Relaxed structures: Pm-3m ZrIr3(110) on Im-3m Ta(110)

2 cells of ZrIr3(110) on 6 of Ta(110), with [1-10] along [1-1-1]; the film is strained by +2.3% and +2.3% in the plane and −0.9% along its normal. The learned potential PET-MAD placed the film on the substrate, for up to three pairs of terminations. DFT then relaxed up to 6 Å on each side of the interface, with the rest of the substrate held and the rest of the film rigid, and the same atoms of each slab alone.

The strained slab of Pm-3m ZrIr3(110) alone (30 Ir and 10 Zr atoms), relaxed in r2SCAN+rVV10:
40
Lattice="-5.7054 0 0 0 -8.0687 0 0 0 25.6" pbc="T T F"
Ir -4.735 -4.705 6.727
Ir -1.922 -4.705 6.727
Ir -4.735 -0.671 6.727
Ir -1.922 -0.671 6.727
Zr -0.476 -6.723 7.935
Zr -0.476 -2.688 7.935
Ir -3.329 -6.723 7.969
Ir -3.329 -2.688 7.969
Ir -4.752 -4.705 9.334
Ir -1.906 -4.705 9.334
Ir -4.752 -0.671 9.334
Ir -1.906 -0.671 9.334
Zr -3.329 -6.723 10.729
Ir -0.476 -6.723 10.709
Zr -3.329 -2.688 10.729
Ir -0.476 -2.688 10.709
Ir -4.756 -4.706 12.081
Ir -1.902 -4.705 12.079
Ir -4.756 -0.672 12.081
Ir -1.902 -0.67 12.079
Ir -3.33 -6.722 13.461
Zr -0.478 -6.723 13.461
Ir -3.33 -2.688 13.461
Zr -0.478 -2.688 13.461
Ir -4.763 -4.707 14.849
Ir -1.893 -4.707 14.85
Ir -4.763 -0.672 14.849
Ir -1.893 -0.673 14.85
Zr -3.33 -6.722 16.186
Ir -0.474 -6.723 16.244
Zr -3.33 -2.688 16.186
Ir -0.474 -2.689 16.244
Ir -4.76 -4.708 17.665
Ir -1.895 -4.708 17.659
Ir -4.76 -0.674 17.665
Ir -1.895 -0.674 17.659
Ir -3.328 -6.724 18.806
Ir -3.328 -2.69 18.806
Zr -0.477 -6.722 18.873
Zr -0.477 -2.687 18.873
